Relaxed structures: I4/mmm Cs2HgO2(101) on P42/mnm MgF2(100)

3 cells of Cs2HgO2(101) on 7 of MgF2(100), with [13-1] along [02-1]; the film is strained by +1.5% and −3.7% in the plane and +2.5% along its normal. The learned potential PET-MAD placed the film on the substrate, for up to three pairs of terminations. DFT then relaxed up to 6 Å on each side of the interface, with the rest of the substrate held and the rest of the film rigid, and the same atoms of each slab alone.

The interface (30 Cs, 112 F, 15 Hg, 56 Mg and 30 O atoms), relaxed in r2SCAN+rVV10:
243
Lattice="3.0267 9.1727 0 -9.08 4.5863 0 0 0 56" pbc="T T F"
F -3.028 1.638 7.555
F -0.001 1.638 7.555
F -6.054 6.224 7.555
F -3.028 6.224 7.555
F -0.001 6.224 7.555
F -6.054 10.811 7.555
F -3.028 10.811 7.555
Mg -1.514 2.237 8.537
Mg -7.567 6.823 8.537
Mg -4.541 6.823 8.537
Mg -1.514 6.823 8.537
Mg 1.513 6.823 8.537
Mg -4.541 11.409 8.537
Mg -1.514 11.409 8.537
F -6.054 3.308 9.384
F -3.027 3.308 9.384
F 0 3.308 9.384
F -6.054 7.894 9.384
F -3.027 7.894 9.384
F 0 7.894 9.384
F -6.054 12.48 9.384
F -1.514 0.953 9.997
F -7.567 5.539 9.997
F -4.541 5.539 9.997
F -1.514 5.539 9.997
F 1.513 5.539 9.997
F -4.541 10.126 9.997
F -1.514 10.126 9.997
Mg -0.001 0.003 10.875
Mg -6.054 4.589 10.875
Mg -3.027 4.589 10.875
Mg -0.001 4.589 10.875
Mg -6.054 9.176 10.875
Mg -3.027 9.176 10.875
Mg -0.001 9.176 10.875
F -4.54 3.659 11.763
F -1.514 3.66 11.763
F -7.567 8.246 11.763
F -4.54 8.246 11.763
F -1.514 8.246 11.763
F 1.513 8.246 11.763
F -4.54 12.832 11.763
F 0 1.375 12.284
F -6.053 5.961 12.284
F -3.027 5.961 12.284
F 0 5.961 12.284
F -6.053 10.547 12.284
F -3.027 10.547 12.284
F 0 10.548 12.284
Mg -4.54 2.293 13.185
Mg -1.513 2.293 13.185
Mg -7.567 6.88 13.185
Mg -4.54 6.88 13.185
Mg -1.513 6.88 13.185
Mg 1.513 6.88 13.185
Mg -4.54 11.466 13.185
F -6.053 3.198 14.09
F -3.027 3.198 14.09
F 0 3.198 14.09
F -6.053 7.784 14.09
F -3.027 7.784 14.09
F 0 7.784 14.09
F -6.053 12.371 14.09
F -1.513 0.905 14.573
F -7.567 5.491 14.573
F -4.54 5.491 14.573
F -1.513 5.491 14.573
F 1.513 5.491 14.573
F -4.54 10.078 14.573
F -1.513 10.078 14.573
Mg 0 0 15.478
Mg -6.053 4.586 15.478
Mg -3.027 4.586 15.478
Mg 0 4.586 15.478
Mg -6.053 9.173 15.478
Mg -3.027 9.173 15.478
Mg 0 9.173 15.478
F -4.54 3.682 16.383
F -1.513 3.682 16.383
F -7.567 8.268 16.383
F -4.54 8.268 16.383
F -1.513 8.268 16.383
F 1.513 8.268 16.383
F -4.54 12.854 16.383
F 0 1.388 16.866
F -6.053 5.975 16.866
F -3.027 5.975 16.866
F 0 5.975 16.866
F -6.053 10.561 16.866
F -3.027 10.561 16.866
F 0 10.561 16.866
Mg -4.54 2.293 17.771
Mg -1.513 2.293 17.771
Mg -7.567 6.88 17.771
Mg -4.54 6.88 17.771
Mg -1.513 6.88 17.771
Mg 1.513 6.88 17.771
Mg -4.54 11.466 17.771
F -6.053 3.198 18.676
F -3.027 3.198 18.676
F 0 3.198 18.676
F -6.053 7.784 18.676
F -3.027 7.784 18.676
F 0 7.784 18.676
F -6.053 12.371 18.676
F -1.513 0.905 19.16
F -7.567 5.491 19.16
F -4.54 5.491 19.16
F -1.513 5.491 19.16
F 1.513 5.491 19.16
F -4.54 10.078 19.16
F -1.513 10.078 19.16
Mg 0 0 20.064
Mg -6.053 4.586 20.064
Mg -3.027 4.586 20.064
Mg 0 4.586 20.064
Mg -6.053 9.173 20.064
Mg -3.027 9.173 20.064
Mg 0 9.173 20.064
F -4.537 3.659 20.976
F -1.513 3.661 20.982
F -7.57 8.252 20.973
F -4.545 8.255 20.96
F -1.515 8.256 20.952
F 1.516 8.254 20.951
F -4.535 12.838 20.965
F -0.006 1.359 21.515
F -6.063 5.955 21.497
F -3.032 5.961 21.482
F 0 5.965 21.474
F -6.041 10.545 21.485
F -3.018 10.531 21.508
F 0.004 10.524 21.521
Mg -1.515 2.285 22.42
Mg -7.574 6.883 22.397
Mg -4.546 6.896 22.376
Mg -1.513 6.899 22.367
Mg 1.521 6.896 22.367
Mg -4.531 11.47 22.395
Mg -1.511 11.453 22.414
F -3.035 7.843 23.236
F 0.005 7.851 23.223
F -6.041 12.437 23.241
F -3.027 3.239 23.286
F -0.002 3.24 23.295
F -6.042 3.254 23.27
F -6.067 7.829 23.272
F -4.543 5.602 23.848
F -1.515 5.605 23.832
F 1.517 5.59 23.811
F -7.575 5.609 23.908
F -4.532 10.191 23.886
F -1.51 10.188 23.942
F -1.514 1.015 23.95
Mg -6.053 4.559 24.711
Mg -3.032 4.571 24.693
Mg 0 4.58 24.706
Mg -6.056 9.132 24.72
Mg -6.05 13.677 24.748
Mg -3.024 9.067 24.753
Mg 0.008 9.057 24.755
F -1.508 8.334 25.617
F 1.536 8.309 25.611
F -7.542 3.85 25.671
F -4.535 3.997 25.723
F -1.523 4.021 25.71
F -4.562 8.475 25.669
F -7.582 8.695 25.763
Cs 1.972 6.69 28.436
Cs -6.081 3.6 28.562
Cs -2.078 5.155 28.58
O -7.089 6.014 29.32
O 0.993 9.092 29.264
O -3.056 7.561 29.426
Hg -7.904 7.737 29.73
Hg -2.855 1.614 29.757
Hg -3.907 9.269 29.794
O 0.359 4.894 30.218
O -4.751 11.009 30.24
O -3.672 3.335 30.311
Cs -0.692 7.471 31.231
Cs -5.771 13.59 31.217
Cs -4.766 5.935 31.254
Cs -1.544 3.869 32.606
Cs -6.605 9.984 32.584
Cs -2.568 11.504 32.618
O -6.616 4.918 33.374
O -2.567 6.455 33.37
O 1.468 7.984 33.369
Hg -7.469 6.563 34.027
Hg -3.434 8.092 34.027
Hg 0.602 9.62 34.027
O -3.3 2.002 34.822
O 0.735 3.53 34.822
O -4.309 9.645 34.822
Cs -4.251 4.711 35.407
Cs -0.216 6.24 35.407
Cs -5.26 12.355 35.407
Cs -1.113 2.697 36.923
Cs -6.157 8.812 36.923
Cs -2.122 10.341 36.923
O -6.096 3.881 37.513
O -2.06 5.41 37.513
O 1.975 6.938 37.513
Hg -6.973 5.434 38.306
Hg -2.937 6.963 38.306
Hg 1.098 8.492 38.306
O -7.848 6.988 39.101
O -3.813 8.517 39.101
O 0.223 10.046 39.101
Cs -3.755 3.583 39.686
Cs 0.281 5.112 39.686
Cs -4.764 11.227 39.686
Cs -0.616 1.569 41.202
Cs -5.661 7.684 41.202
Cs -1.625 9.213 41.202
O -1.564 4.281 41.791
O -6.608 10.396 41.791
O -2.573 11.925 41.791
Hg -6.476 4.306 42.584
Hg -2.441 5.835 42.584
Hg 1.595 7.364 42.584
O -7.352 5.86 43.379
O -3.316 7.389 43.379
O 0.719 8.917 43.379
Cs -3.319 2.329 44.124
Cs 0.716 3.858 44.124
Cs -4.328 9.973 44.124
Cs -0.118 0.232 45.493
Cs -5.162 6.347 45.493
Cs -1.127 7.876 45.493
O -1.18 2.771 46.549
O -6.225 8.887 46.549
O -2.189 10.415 46.549
Hg -1.988 4.525 47.006
Hg -7.032 10.64 47.006
Hg -2.997 12.169 47.006
O -6.836 4.729 47.372
O -2.801 6.257 47.372
O 1.235 7.786 47.372
Cs -7.848 7.061 48.32
Cs -3.812 8.59 48.32
Cs 0.223 10.119 48.32

The strained slab of I4/mmm Cs2HgO2(101) alone (30 Cs, 15 Hg and 30 O atoms), relaxed in r2SCAN+rVV10:
75
Lattice="3.0267 9.1727 0 -9.08 4.5863 0 0 0 33.6" pbc="T T F"
Cs -6.11 3.695 6.9
Cs -2.077 5.227 6.902
Cs 1.961 6.755 6.899
O -7.104 6.047 7.822
O -3.07 7.578 7.83
O 0.964 9.104 7.826
Hg -2.882 1.66 8.186
Hg -7.925 7.775 8.182
Hg -3.891 9.306 8.188
O -3.703 3.416 8.61
O 0.333 4.945 8.606
O -4.713 11.062 8.61
Cs -4.762 5.959 9.683
Cs -0.724 7.486 9.683
Cs -5.771 13.606 9.682
Cs -1.555 3.882 11.023
Cs -6.6 9.998 11.022
Cs -2.564 11.526 11.026
O -6.609 4.915 11.823
O -2.573 6.444 11.823
O 1.463 7.973 11.823
Hg -7.47 6.556 12.482
Hg -3.435 8.084 12.482
Hg 0.601 9.613 12.482
O -3.301 1.994 13.277
O 0.734 3.523 13.277
O -4.31 9.638 13.277
Cs -4.252 4.704 13.863
Cs -0.217 6.233 13.863
Cs -5.261 12.348 13.863
Cs -1.114 2.69 15.379
Cs -6.158 8.805 15.379
Cs -2.123 10.334 15.379
O -6.097 3.873 15.968
O -2.062 5.402 15.968
O 1.974 6.931 15.968
Hg -6.974 5.427 16.761
Hg -2.938 6.956 16.761
Hg 1.097 8.485 16.761
O -7.849 6.981 17.556
O -3.814 8.51 17.556
O 0.222 10.038 17.556
Cs -3.756 3.575 18.141
Cs 0.28 5.104 18.141
Cs -4.765 11.219 18.141
Cs -0.617 1.562 19.657
Cs -5.662 7.677 19.657
Cs -1.626 9.205 19.657
O -1.565 4.274 20.247
O -6.609 10.389 20.247
O -2.574 11.918 20.247
Hg -6.477 4.299 21.04
Hg -2.442 5.827 21.04
Hg 1.594 7.356 21.04
O -7.353 5.853 21.835
O -3.317 7.381 21.835
O 0.718 8.91 21.835
Cs -3.32 2.322 22.579
Cs 0.715 3.851 22.579
Cs -4.329 9.966 22.579
Cs -0.119 0.225 23.949
Cs -5.163 6.34 23.949
Cs -1.128 7.869 23.949
O -1.181 2.764 25.004
O -6.226 8.879 25.004
O -2.19 10.408 25.004
Hg -1.989 4.518 25.461
Hg -7.033 10.633 25.461
Hg -2.998 12.162 25.461
O -6.837 4.721 25.827
O -2.802 6.25 25.827
O 1.234 7.779 25.827
Cs -7.849 7.054 26.775
Cs -3.813 8.583 26.775
Cs 0.222 10.111 26.775
